Relaxed structures from a DFT study of the ligand transfer F* + Hhfac → hfac* + HF, which hands hfac to a top In atom (originally bonded to 6 F) on InF3(01-12)

They can include metastable forms and reference structures, such as a clean host or a free molecule. Learned potentials proposed many of the starting structures, and made any amorphous part.

A slab (C5F78H2In24O2), relaxed in r2SCAN+rVV10 with the first 24 atoms held:
111
Lattice="11.4597 0 0 5.7299 10.2496 0 0 0 30" pbc="T T F"
F 4.925 1.24 6.003
F 10.655 1.24 6.003
F 7.801 6.435 6
F 13.531 6.436 6
F 10.554 8.828 6.565
F 16.284 8.828 6.565
F 7.689 9.105 6.56
F 13.419 9.105 6.56
F 5.389 3.709 6.727
F 11.118 3.709 6.727
F 2.524 3.971 6.723
F 8.254 3.971 6.723
In 0.406 0.037 7.272
In 6.136 0.037 7.272
F 1.966 1.437 7.312
F 7.696 1.437 7.312
In 3.796 2.465 7.317
In 9.526 2.465 7.317
In 6.662 5.218 7.319
In 12.392 5.218 7.319
F 4.825 6.239 7.313
F 10.555 6.239 7.314
In 9 7.645 7.278
In 14.73 7.645 7.277
F 4.725 0.992 8.481
F 10.459 0.992 8.482
F 7.57 6.717 8.466
F 13.298 6.711 8.465
F 9.62 8.4 9.112
F 15.36 8.363 9.13
F 6.76 9.573 9.124
F 12.504 9.577 9.117
F 3.725 3.348 9.196
F 9.436 3.324 9.204
F 6.586 4.348 9.218
F 12.36 4.295 9.181
F 11.552 6.752 10.462
F 2.99 0.87 10.591
F 8.749 0.853 10.629
F 14.524 5.897 10.628
F 5.829 6.751 10.567
F 5.942 1.76 10.693
F 11.669 1.752 10.726
F 8.743 5.916 10.675
In 4.073 2.558 11.095
In 9.811 2.563 11.121
In 12.661 5.112 11.088
In 15.507 7.65 11.098
In 9.786 7.653 11.053
In 6.931 10.227 11.101
In 12.665 10.239 11.091
In 6.91 5.089 11.168
F 10.804 4.321 11.539
F 7.934 8.464 11.502
F 13.645 8.457 11.488
F 16.596 9.339 11.591
F 10.863 9.351 11.552
F 2.295 3.449 11.67
F 8.019 3.42 11.668
F 5.084 4.255 11.687
F 10.233 6.909 12.946
F 4.26 1.796 13.039
F 12.98 5.951 12.983
F 4.401 6.89 13.022
F 7.094 0.64 13.066
F 1.382 0.653 13.071
F 9.956 1.875 13.102
F 7.146 5.807 13.114
F 11.985 3.564 13.708
F 9.179 9.288 13.708
F 14.894 9.267 13.72
F 6.476 3.385 13.872
F 3.301 3.985 14.712
In 12.954 5.029 14.844
In 10.139 7.795 14.808
F 6.191 8.791 14.842
In 4.843 2.553 14.872
In 10.608 2.613 14.944
In 15.807 7.784 14.885
F 11.985 8.763 14.859
In 7.734 10.189 14.923
In 13.484 10.233 14.92
F 9.114 4.073 14.953
In 7.21 4.968 15.051
F 8.456 6.664 15.252
F 11.337 6.248 15.486
F 14.232 6.518 15.484
F 6.151 1.088 15.642
F 11.884 1.11 15.62
F 3.268 1.426 15.631
F 5.639 6.325 15.596
F 9.026 1.456 15.656
F 5.792 3.806 16.218
F 11.903 3.78 16.186
F 9.035 9.02 16.183
F 14.689 9.016 16.198
O 7.642 5.298 17.318
H 6.664 6.861 17.25
O 6.709 7.774 17.626
F 9.539 3.5 17.746
F 7.428 10.242 18.027
C 8.58 5.657 18.05
C 7.812 7.926 18.295
C 9.598 4.592 18.506
F 10.843 5.073 18.494
C 8.747 6.963 18.56
C 7.932 9.334 18.868
F 9.198 9.646 19.135
H 9.612 7.212 19.156
F 9.305 4.233 19.769
F 7.232 9.403 20.012

A slab (C5F78H2In24O2), relaxed in r2SCAN+rVV10 with the first 24 atoms held:
111
Lattice="11.4597 0 0 5.7299 10.2496 0 0 0 30" pbc="T T F"
F 4.925 1.24 6.003
F 10.655 1.24 6.003
F 7.801 6.435 6
F 13.531 6.436 6
F 10.554 8.828 6.565
F 16.284 8.828 6.565
F 7.689 9.105 6.56
F 13.419 9.105 6.56
F 5.389 3.709 6.727
F 11.118 3.709 6.727
F 2.524 3.971 6.723
F 8.254 3.971 6.723
In 0.406 0.037 7.272
In 6.136 0.037 7.272
F 1.966 1.437 7.312
F 7.696 1.437 7.312
In 3.796 2.465 7.317
In 9.526 2.465 7.317
In 6.662 5.218 7.319
In 12.392 5.218 7.319
F 4.825 6.239 7.313
F 10.555 6.239 7.314
In 9 7.645 7.278
In 14.73 7.645 7.277
F 4.727 0.993 8.483
F 10.47 1.015 8.49
F 7.556 6.723 8.463
F 13.293 6.715 8.463
F 9.644 8.365 9.122
F 15.351 8.369 9.13
F 6.766 9.62 9.144
F 12.483 9.558 9.119
F 3.711 3.336 9.199
F 9.442 3.356 9.187
F 6.616 4.3 9.183
F 12.352 4.302 9.19
F 5.828 6.748 10.515
F 11.582 6.752 10.52
F 3.015 0.854 10.639
F 8.721 0.858 10.576
F 8.794 5.89 10.605
F 14.509 5.905 10.63
F 5.956 1.748 10.697
F 11.694 1.742 10.762
In 9.814 2.545 11.069
In 4.095 2.557 11.097
In 6.943 5.101 11.092
In 12.667 5.088 11.109
In 9.796 7.63 11.079
In 15.518 7.643 11.094
In 12.659 10.218 11.091
In 6.955 10.217 11.159
F 7.927 8.417 11.451
F 13.662 8.459 11.51
F 5.095 4.296 11.577
F 10.817 4.281 11.568
F 10.868 9.325 11.605
F 16.598 9.337 11.583
F 2.322 3.441 11.691
F 8.044 3.442 11.66
F 4.286 1.815 13.046
F 9.928 1.809 13.027
F 7.251 5.907 13.002
F 12.993 5.878 13.027
F 10.189 6.82 12.971
F 4.418 6.872 13.01
F 7.118 0.64 13.06
F 1.413 0.528 13.162
F 6.337 3.486 13.717
F 12.031 3.485 13.721
F 14.933 9.233 13.736
F 9.053 9.107 13.753
In 10.554 2.554 14.849
F 11.958 8.705 14.78
In 4.901 2.542 14.885
F 3.325 3.927 14.882
F 9.046 3.991 14.86
In 12.955 4.949 14.889
In 7.2 4.998 14.871
In 4.331 7.719 14.905
In 10.12 7.686 14.851
In 13.463 10.152 14.899
F 6.192 8.677 14.956
In 7.731 10.068 15.08
F 11.795 1.051 15.523
F 5.577 6.179 15.489
F 11.361 6.175 15.5
F 8.47 6.502 15.468
F 14.215 6.461 15.492
F 6.158 1.048 15.627
F 3.347 1.339 15.583
F 9.001 1.395 15.625
F 6.098 3.73 16.184
F 11.781 3.702 16.185
F 9.159 8.917 16.226
F 14.617 8.938 16.194
O 1.775 0.274 17.527
H 2.668 1.734 17.489
F 5.543 8.773 17.726
O 2.664 2.682 17.801
F 13.295 5.173 17.987
C 0.801 0.625 18.214
F 9.95 0.107 18.413
C 13.023 2.879 18.464
C 16.902 9.832 18.528
C 12.088 1.923 18.751
C 12.887 4.319 18.935
H 11.203 2.18 19.311
F 11.629 4.61 19.261
F 5.594 9.41 19.797
F 13.658 4.513 20.015

A slab (C5F78H2In24O2), relaxed in r2SCAN+rVV10 with the first 24 atoms held:
111
Lattice="11.4597 0 0 5.7299 10.2496 0 0 0 30" pbc="T T F"
F 4.925 1.24 6.003
F 10.655 1.24 6.003
F 7.801 6.435 6
F 13.531 6.436 6
F 10.554 8.828 6.565
F 16.284 8.828 6.565
F 7.689 9.105 6.56
F 13.419 9.105 6.56
F 5.389 3.709 6.727
F 11.118 3.709 6.727
F 2.524 3.971 6.723
F 8.254 3.971 6.723
In 0.406 0.037 7.272
In 6.136 0.037 7.272
F 1.966 1.437 7.312
F 7.696 1.437 7.312
In 3.796 2.465 7.317
In 9.526 2.465 7.317
In 6.662 5.218 7.319
In 12.392 5.218 7.319
F 4.825 6.239 7.313
F 10.555 6.239 7.314
In 9 7.645 7.278
In 14.73 7.645 7.277
F 4.723 0.991 8.481
F 10.462 0.994 8.483
F 7.567 6.715 8.466
F 13.295 6.715 8.464
F 9.619 8.389 9.117
F 15.359 8.369 9.126
F 6.763 9.573 9.124
F 12.506 9.581 9.117
F 3.723 3.347 9.196
F 9.44 3.327 9.203
F 6.591 4.335 9.209
F 12.355 4.302 9.185
F 11.558 6.753 10.478
F 2.989 0.871 10.602
F 8.749 0.855 10.63
F 14.521 5.896 10.622
F 5.828 6.751 10.555
F 5.944 1.762 10.695
F 11.672 1.751 10.731
F 8.757 5.915 10.665
In 4.076 2.56 11.096
In 9.814 2.565 11.119
In 6.917 5.09 11.148
In 12.663 5.112 11.097
In 15.505 7.649 11.091
In 9.79 7.653 11.067
In 6.931 10.223 11.103
In 12.666 10.241 11.094
F 7.937 8.464 11.515
F 13.644 8.458 11.489
F 10.858 9.363 11.543
F 10.81 4.316 11.561
F 16.593 9.339 11.582
F 2.297 3.447 11.672
F 8.02 3.418 11.667
F 5.09 4.26 11.674
F 4.252 1.812 13.047
F 12.992 5.931 13
F 4.385 6.9 13.012
F 10.242 6.934 12.966
F 1.353 0.614 13.087
F 7.086 0.634 13.073
F 9.957 1.879 13.1
F 7.177 5.801 13.083
F 12.013 3.538 13.729
F 9.202 9.308 13.729
F 14.893 9.265 13.726
F 6.45 3.401 13.883
F 3.288 3.97 14.782
In 10.124 7.801 14.847
In 4.836 2.546 14.888
In 10.617 2.596 14.945
In 12.942 5.023 14.87
In 15.788 7.771 14.891
F 6.177 8.767 14.943
F 11.966 8.777 14.897
In 7.73 10.167 14.935
In 13.48 10.224 14.926
F 9.097 4.031 15.003
In 7.226 4.98 15.029
F 8.442 6.663 15.214
F 5.577 6.236 15.471
F 11.339 6.254 15.479
F 14.218 6.509 15.516
F 11.91 1.114 15.644
F 3.285 1.395 15.644
F 6.173 1.11 15.658
F 9.063 1.412 15.651
F 11.854 3.788 16.211
F 8.959 8.981 16.211
F 14.672 9.002 16.204
F 5.808 3.778 16.255
O 7.507 5.481 17.316
H 6.75 7.067 17.327
F 8.041 2.918 17.712
O 6.067 7.605 17.809
C 6.917 4.936 18.267
C 7.302 3.494 18.649
F 14.806 7.56 18.725
C 5.574 6.864 18.764
F 6.225 2.741 18.889
C 5.951 5.588 19.069
C 4.438 7.562 19.498
F 8.025 3.546 19.787
F 16.215 8.824 19.782
H 5.479 5.07 19.889
F 4.144 6.931 20.64

A slab (C5F77HIn24O2), relaxed in r2SCAN+rVV10 with the first 24 atoms held:
109
Lattice="11.4597 0 0 5.7299 10.2496 0 0 0 30" pbc="T T F"
F 4.925 1.24 6.003
F 10.655 1.24 6.003
F 7.801 6.435 6
F 13.531 6.436 6
F 10.554 8.828 6.565
F 16.284 8.828 6.565
F 7.689 9.105 6.56
F 13.419 9.105 6.56
F 5.389 3.709 6.727
F 11.118 3.709 6.727
F 2.524 3.971 6.723
F 8.254 3.971 6.723
In 0.406 0.037 7.272
In 6.136 0.037 7.272
F 1.966 1.437 7.312
F 7.696 1.437 7.312
In 3.796 2.465 7.317
In 9.526 2.465 7.317
In 6.662 5.218 7.319
In 12.392 5.218 7.319
F 4.825 6.239 7.313
F 10.555 6.239 7.314
In 9 7.645 7.278
In 14.73 7.645 7.277
F 4.702 0.961 8.464
F 10.463 0.989 8.483
F 7.549 6.744 8.456
F 13.288 6.721 8.459
F 9.617 8.439 9.098
F 15.365 8.355 9.129
F 6.79 9.555 9.111
F 12.47 9.56 9.127
F 3.729 3.292 9.231
F 9.436 3.333 9.198
F 12.365 4.311 9.192
F 6.614 4.359 9.212
F 11.57 6.754 10.485
F 8.723 0.873 10.604
F 8.759 5.937 10.598
F 14.511 5.913 10.635
F 5.871 6.817 10.588
F 3.015 0.881 10.652
F 5.942 1.753 10.659
F 11.667 1.764 10.71
In 9.798 7.662 11.005
In 9.801 2.564 11.111
In 6.931 5.127 11.15
In 12.668 5.099 11.116
In 15.508 7.657 11.108
In 6.934 10.231 11.068
In 12.649 10.239 11.095
In 4.105 2.57 11.18
F 10.8 4.318 11.544
F 13.638 8.46 11.472
F 16.584 9.369 11.548
F 5.087 4.336 11.6
F 8.028 8.543 11.614
F 2.314 3.456 11.728
F 8.027 3.465 11.692
F 10.873 9.312 11.656
F 10.126 6.843 12.904
F 1.341 0.618 13.026
F 7.114 0.668 13.042
F 12.941 5.908 13.031
F 4.402 6.911 13.026
F 4.446 1.868 13.103
F 9.928 1.915 13.094
F 7.288 5.948 13.059
F 11.979 3.554 13.739
F 14.837 9.265 13.708
F 6.295 3.577 13.867
F 9.199 9.262 14.367
F 3.572 4.283 14.642
F 6.138 8.778 14.729
In 10.243 7.573 14.781
In 7.71 0.003 14.906
In 10.501 2.708 14.939
F 9.1 4.243 14.939
In 13.081 4.917 14.883
In 15.756 7.806 14.903
F 11.977 8.691 14.882
In 1.767 0.085 14.962
F 2.764 1.878 15.04
In 7.175 5.118 14.963
In 4.806 2.636 15.074
F 11.391 6.079 15.498
F 14.129 6.616 15.463
F 8.495 6.736 15.526
F 6.055 1.04 15.573
F 11.507 1.058 15.64
F 8.828 1.623 15.587
F 5.602 6.359 15.589
F 11.947 3.691 16.212
F 14.668 9.106 16.194
F 6.181 3.873 16.302
O 8.19 9.907 16.909
O 4.101 2.113 17.126
F 3.04 4.643 17.339
F 5.718 9.197 17.818
C 3.194 2.357 17.936
C 1.985 0.201 17.96
C 3.114 3.823 18.42
C 2.264 1.448 18.483
C 6.687 9.56 18.677
F 4.216 4.156 19.092
F 7.289 8.441 19.108
F 13.515 4.08 19.189
H 1.674 1.779 19.324
F 6.106 10.148 19.727
